Relaxed surfaces of Ir3Sn7 (Im-3m)

Miller indices refer to the conventional cell with roughly a = 9.4 Å. A slab's termination, or an adsorbate's site, needn't be the most stable one. Unless it was free, the lattice is the bulk crystal's, which may come from another functional.

A (211) slab (18 Ir and 42 Sn atoms), relaxed in r2SCAN:
60
Lattice="8.1652 0 0 0 13.3336 0 0 0 25.8673" pbc="T T F"
Sn 0.277 6.594 7.233
Sn 6.835 9.879 7.237
Sn 6.26 0.026 8.206
Sn 1.325 1.822 8.178
Sn 1.411 11.505 8.16
Sn 3.547 4.648 8.343
Sn 3.594 8.698 8.357
Ir 3.331 0.011 8.58
Ir 0.879 8.852 8.617
Ir 0.905 4.438 8.702
Sn 4.571 2.165 9.624
Sn 4.553 11.188 9.637
Ir 7.302 10.986 9.723
Ir 7.314 2.293 9.761
Sn 6.667 4.959 9.761
Sn 1.829 6.666 9.823
Ir 4.523 6.661 9.886
Sn 6.765 8.258 10.009
Sn 8.016 13.308 10.89
Sn 1.365 9.991 11.027
Sn 2.688 0.007 11.104
Sn 1.368 3.334 11.064
Sn 4.117 4.968 11.97
Sn 4.091 8.358 11.978
Sn 6.325 11.131 12.25
Sn 6.336 2.185 12.263
Ir 3.59 2.284 12.305
Ir 6.277 6.677 12.264
Ir 3.588 11.055 12.317
Sn 0.823 6.655 12.386
Sn 4.621 0.012 13.481
Ir 1.854 4.382 13.562
Sn 7.273 4.481 13.605
Ir 1.855 8.945 13.55
Sn 7.284 8.87 13.618
Ir 7.331 13.324 13.603
Sn 1.326 1.699 13.898
Sn 1.352 11.642 13.89
Sn 4.075 3.332 14.803
Sn 2.755 6.66 14.764
Sn 4.078 10.01 14.84
Sn 5.592 6.692 14.977
Sn 6.843 11.743 15.859
Ir 0.921 0.006 15.981
Sn 3.615 0.001 16.044
Sn 6.941 1.708 16.106
Ir 6.295 4.373 16.106
Ir 6.306 9.015 16.144
Sn 0.873 4.502 16.243
Sn 0.89 8.812 16.23
Ir 4.538 2.229 17.166
Ir 2.113 6.656 17.288
Ir 4.564 11.149 17.25
Sn 1.896 2.019 17.524
Sn 1.85 11.302 17.51
Sn 4.119 4.845 17.69
Sn 7.348 6.64 17.661
Sn 4.032 8.496 17.708
Sn 5.166 0.073 18.634
Sn 6.773 10.122 18.631

A (211) slab (18 Ir and 42 Sn atoms), relaxed in r2SCAN with the first 20 atoms held:
60
Lattice="8.1652 0 0 0 13.3336 0 0 0 24.905" pbc="T T F"
Sn 2.752 0 11.009
Sn 8.135 0 11.009
Sn 1.361 3.333 11.009
Sn 1.361 10 11.009
Sn 4.083 5 11.971
Sn 4.083 8.334 11.971
Ir 6.303 6.667 12.225
Sn 6.341 2.197 12.278
Ir 3.582 2.28 12.326
Sn 0.897 6.667 12.321
Ir 3.582 11.053 12.326
Sn 6.341 11.136 12.278
Sn 4.546 0 13.546
Ir 1.862 4.386 13.542
Ir 1.862 8.947 13.542
Ir 7.305 0 13.642
Sn 7.268 4.469 13.59
Sn 7.268 8.864 13.59
Sn 1.361 1.667 13.896
Sn 1.361 11.667 13.896
Sn 5.225 6.667 7.109
Sn 6.99 3.251 7.159
Sn 0.156 6.667 7.193
Sn 6.99 10.082 7.159
Sn 1.442 1.787 8.139
Sn 1.442 11.546 8.139
Sn 6.286 0 8.206
Sn 3.533 4.561 8.184
Sn 3.533 8.773 8.184
Ir 3.43 0 8.534
Ir 0.868 4.458 8.615
Ir 0.868 8.876 8.615
Sn 4.591 2.201 9.634
Sn 4.591 11.133 9.634
Sn 1.889 6.667 9.735
Ir 7.33 2.3 9.75
Ir 7.33 11.033 9.75
Ir 4.574 6.667 9.876
Sn 6.763 5.022 9.974
Sn 6.763 8.311 9.974
Sn 4.073 3.386 14.751
Sn 2.708 6.667 14.779
Sn 4.073 9.948 14.751
Sn 5.568 6.667 14.899
Ir 0.949 0 16.004
Sn 6.9 1.654 16.099
Ir 6.293 4.395 16.087
Ir 6.293 8.939 16.087
Sn 6.9 11.679 16.099
Sn 0.856 4.497 16.238
Sn 0.856 8.837 16.238
Sn 3.82 0 16.362
Ir 4.504 2.412 17.051
Ir 4.504 10.921 17.051
Ir 2.082 6.667 17.293
Sn 1.93 2.029 17.454
Sn 7.312 6.667 17.536
Sn 1.93 11.305 17.454
Sn 4.092 4.937 17.694
Sn 4.092 8.397 17.694

A (111) slab (24 Ir and 56 Sn atoms), relaxed in r2SCAN:
80
Lattice="13.3336 0 0 6.6668 11.5473 0 0 0 25.1458" pbc="T T F"
Sn 0 0 7.225
Sn 13.334 5.358 7.927
Sn 11.307 8.868 7.927
Sn 15.36 8.868 7.927
Ir 2.347 1.355 8.274
Ir 10.987 1.355 8.274
Ir 6.667 8.837 8.274
Sn 4.984 0.788 8.505
Sn 8.35 0.788 8.505
Sn 3.174 3.922 8.505
Sn 10.16 3.922 8.505
Sn 4.857 6.838 8.505
Sn 8.477 6.838 8.505
Sn 13.334 2.552 8.883
Sn 8.877 10.271 8.883
Sn 17.79 10.271 8.883
Ir 11.118 6.419 9.097
Ir 15.549 6.419 9.097
Ir 13.334 10.256 9.097
Sn 6.667 3.849 9.425
Sn 13.334 7.698 9.89
Ir 6.667 1.19 10.727
Ir 4.364 5.179 10.727
Ir 8.97 5.179 10.727
Sn 2.214 1.278 10.865
Sn 11.12 1.278 10.865
Sn 6.667 8.991 10.865
Sn 11.666 4.792 11.202
Sn 15.002 4.792 11.202
Sn 9.983 7.707 11.202
Sn 16.685 7.707 11.202
Sn 11.651 10.596 11.202
Sn 15.017 10.596 11.202
Sn 4.579 2.644 11.609
Sn 8.755 2.644 11.609
Sn 6.667 6.26 11.609
Ir 13.334 2.641 11.726
Ir 8.954 10.227 11.726
Ir 17.713 10.227 11.726
Sn 0 0 12.495
Sn 13.334 7.698 12.651
Ir 13.334 5.057 13.42
Ir 11.047 9.019 13.42
Ir 15.621 9.019 13.42
Sn 6.667 1.438 13.537
Sn 4.579 5.055 13.537
Sn 8.755 5.055 13.537
Sn 11.666 2.906 13.944
Sn 15.002 2.906 13.944
Sn 8.35 8.65 13.944
Sn 18.317 8.65 13.944
Sn 10.018 11.538 13.944
Sn 16.649 11.538 13.944
Sn 11.12 6.42 14.281
Sn 15.547 6.42 14.281
Sn 13.334 10.254 14.281
Ir 4.364 2.519 14.419
Ir 8.97 2.519 14.419
Ir 6.667 6.508 14.419
Sn 0 0 15.256
Sn 6.667 3.849 15.721
Ir 2.216 1.279 16.049
Ir 11.118 1.279 16.049
Ir 6.667 8.989 16.049
Sn 13.334 5.146 16.263
Sn 11.123 8.974 16.263
Sn 15.544 8.974 16.263
Sn 4.857 0.861 16.641
Sn 8.477 0.861 16.641
Sn 3.174 3.776 16.641
Sn 10.16 3.776 16.641
Sn 4.984 6.911 16.641
Sn 8.35 6.911 16.641
Ir 10.987 6.343 16.872
Ir 15.681 6.343 16.872
Ir 13.334 10.408 16.872
Sn 13.334 2.34 17.219
Sn 8.693 10.377 17.219
Sn 17.974 10.377 17.219
Sn 13.334 7.698 17.921

A (110) slab (12 Ir and 28 Sn atoms), relaxed in r2SCAN with the first 14 atoms held:
40
Lattice="8.1652 0 0 -2.7217 7.6982 0 0 0 27.6536" pbc="T T F"
Ir 0.86 1.216 12.16
Sn 3.619 1.312 12.16
Sn 0.031 3.849 12.16
Sn 5.413 3.849 12.16
Sn 1.825 6.386 12.16
Ir 4.584 6.482 12.16
Sn 6.804 0.962 13.827
Sn -1.361 6.736 13.827
Ir 4.584 2.533 14.44
Sn 1.825 2.58 14.357
Sn 3.619 5.118 14.357
Ir 0.86 5.166 14.44
Sn 4.083 0 15.494
Sn -1.361 3.849 15.494
Sn 1.222 4.909 7.264
Sn 0.816 1.243 7.482
Sn 4.544 6.515 7.482
Ir -0.971 6.46 7.979
Ir 6.396 1.251 8.054
Sn 3.981 0.214 8.549
Sn 6.568 3.873 8.549
Sn 1.839 2.618 9.889
Sn 3.588 5.092 9.889
Ir 4.6 2.521 9.981
Ir 0.819 5.194 9.959
Sn 6.812 0.957 10.547
Sn -1.356 6.732 10.529
Ir 6.309 1.313 16.529
Ir -0.872 6.39 16.517
Sn 0.863 1.221 16.589
Sn 4.58 6.478 16.589
Sn 4.167 2.827 17.196
Sn 1.268 4.877 17.23
Ir 1.872 2.647 18.572
Ir 3.571 5.051 18.572
Sn -0.787 2.443 18.945
Sn 2.878 7.626 18.945
Sn 2.532 0.06 18.958
Sn 6.231 5.291 18.958
Sn 3.161 3.539 20.648

A (321) slab (30 Ir and 70 Sn atoms), relaxed in r2SCAN:
100
Lattice="8.1652 0 0 -2.7217 20.3675 0 0 0 26.1231" pbc="T T F"
Sn 0.839 1.787 7.018
Sn -0.835 15.287 7.174
Sn 4.319 9.57 7.306
Sn 6.806 4.561 7.445
Ir 6.413 1.925 7.53
Ir 1.762 15.779 7.561
Sn 4.628 19.804 7.73
Sn 3.561 6.327 7.802
Sn 5.552 12.94 7.919
Sn 2.54 13.23 7.888
Sn 6.899 8.113 8.038
Sn 1.071 18.248 8.013
Sn 3.974 1.21 8.243
Ir 0.651 6.273 8.175
Ir -0.936 19.989 8.268
Sn 4.157 16.407 8.542
Sn 0.842 10.865 8.606
Sn 1.868 3.953 8.775
Ir 4.602 3.831 8.897
Ir 6.322 10.604 9.033
Sn 1.859 8.239 9.586
Ir 4.596 8.326 9.767
Sn 0.846 15.027 9.839
Ir -1.851 15.055 9.79
Sn -1.432 17.824 9.845
Sn 6.814 2.53 9.975
Sn 3.566 19.399 10.435
Sn 5.318 5.853 10.486
Sn 4.039 10.929 10.466
Sn -0.891 12.601 10.506
Ir 0.816 19.405 10.549
Sn 1.388 0.773 10.564
Sn -0.005 5.806 10.644
Ir 1.855 12.626 10.622
Sn 4.077 14.181 11.072
Sn 6.815 9.058 11.189
Ir 4.598 16.915 11.33
Ir 0.866 3.339 11.426
Sn 3.592 3.45 11.354
Sn 1.869 17.074 11.44
Sn 4.536 0.925 12.216
Ir 7.282 1.019 12.186
Sn 3.604 7.725 12.202
Ir 0.873 7.82 12.256
Sn 1.364 10.535 12.359
Sn -1.36 15.654 12.445
Sn 1.855 5.349 13.039
Ir 3.574 12.149 12.974
Sn 5.387 18.927 12.998
Sn 6.792 3.622 13.056
Ir 4.591 5.309 13.149
Sn 6.31 12.109 13.084
Sn 1.373 13.836 13.067
Sn 0.057 18.898 13.125
Sn 1.36 1.803 13.678
Sn 6.801 6.923 13.764
Ir -0.873 9.638 13.867
Sn 4.561 9.733 13.921
Ir 0.883 16.439 13.937
Sn 3.629 16.533 13.907
Sn 6.296 0.384 14.683
Ir -0.866 14.118 14.697
Ir 3.568 0.543 14.793
Sn 4.573 14.008 14.769
Sn 1.35 8.4 14.934
Sn 4.088 3.277 15.051
Ir 6.31 4.832 15.501
Sn 0.005 11.652 15.479
Sn 0.891 4.857 15.617
Sn 2.847 11.605 15.637
Sn -1.388 16.685 15.559
Ir 4.627 18.42 15.574
Sn 4.126 6.529 15.657
Sn 1.877 18.427 15.688
Sn 1.351 14.927 16.148
Ir 1.851 2.402 16.333
Sn 7.319 2.431 16.284
Sn -1.29 20.001 16.278
Ir 3.569 9.132 16.356
Sn 6.306 9.219 16.537
Ir 1.843 6.853 17.09
Ir 3.563 13.627 17.226
Sn 6.297 13.505 17.348
Sn -0.842 6.593 17.518
Sn 4.008 1.051 17.581
Ir -0.651 11.185 17.948
Sn 4.191 16.248 17.88
Ir -1.786 17.837 17.855
Sn 1.266 9.344 18.085
Sn 4.373 19.577 18.11
Sn 5.625 4.228 18.235
Sn 2.613 4.518 18.205
Sn 4.604 11.13 18.321
Sn 0.816 18.021 18.393
Ir 6.403 1.679 18.562
Ir 1.753 15.532 18.593
Sn 1.359 12.897 18.678
Sn 3.846 7.888 18.817
Sn 0.835 2.171 18.949
Sn -0.839 15.671 19.105
